Computed properties of CaPt5Bi6 (R32)

CaPt5Bi6 was built from CaBi (P63/mmc; itself a constructed crystal) by replacing 83.3% of the Ca by Pt in an ordered pattern.

Method
The DFT code relaxed the cell in PBEsol, with the DFT code's soft PAW datasets, plane waves to 420 eV, Gaussian smearing of 0.1 eV. A copy was also relaxed with the hybrid HSE06, the machine-learned potential PET-OMat-S and r2SCAN.

Computing times, on virtual CPUs of a shared AMD EPYC server
Method | k-points | One run
PBEsol | 5×5×5 | 56 s on 1 CPU
r2SCAN | 5×5×5 | 56 s on 1 CPU
HSE06 | 5×5×5 | 75 s on 8 CPUs
PET-OMat-S | n/a | under 1 s on 1 CPU
One run is the wall time to compute the 12-atom cell from scratch, at fixed geometry with those k-points, plus any analysis of its bands, orbitals and charges, which differs between methods.

The cell's proportions changed by 51% as it relaxed. A machine-learned potential finds that this structure, once disturbed, distorts and gains at least 137 meV per atom. HSE06 tends to make a metal's bands too wide and its moments too large, so a GGA is often nearer to measurement. The density of states is a broadened average over interpolated bands, and can be 20% or more from the value at the Fermi level itself.

Structure
The crystal is trigonal, R32 (No. 155, hexagonal axes), with a = 6.509 Å, c = 23.310 Å. Its sites are Pt 9e (0, 0.6366, 1/2), 6c (0, 0, 1/3); Ca 3a (0, 0, 0); Bi 18f (0.0018, 0.3785, 0.0881).

Stability
At 0 K, PBEsol finds it unstable, with imaginary vibration at the zone centre (down to 65i cm⁻¹).

Properties
Method | Formation energy (eV/atom) | Volume per atom (Å³) | Density of states within 0.4 eV of E_F (states/eV per atom)
PBEsol | −0.125 | 23.76 | 0.45
HSE06 | −0.230 | 24.75 | 0.34
PET-OMat-S | −0.137 | 25.11 | n/a
r2SCAN | −0.150 | 24.62 | 0.44

It has no band gap in PBEsol, and the states at the Fermi level are mainly Bi p and Pt d. It has none in HSE06 either.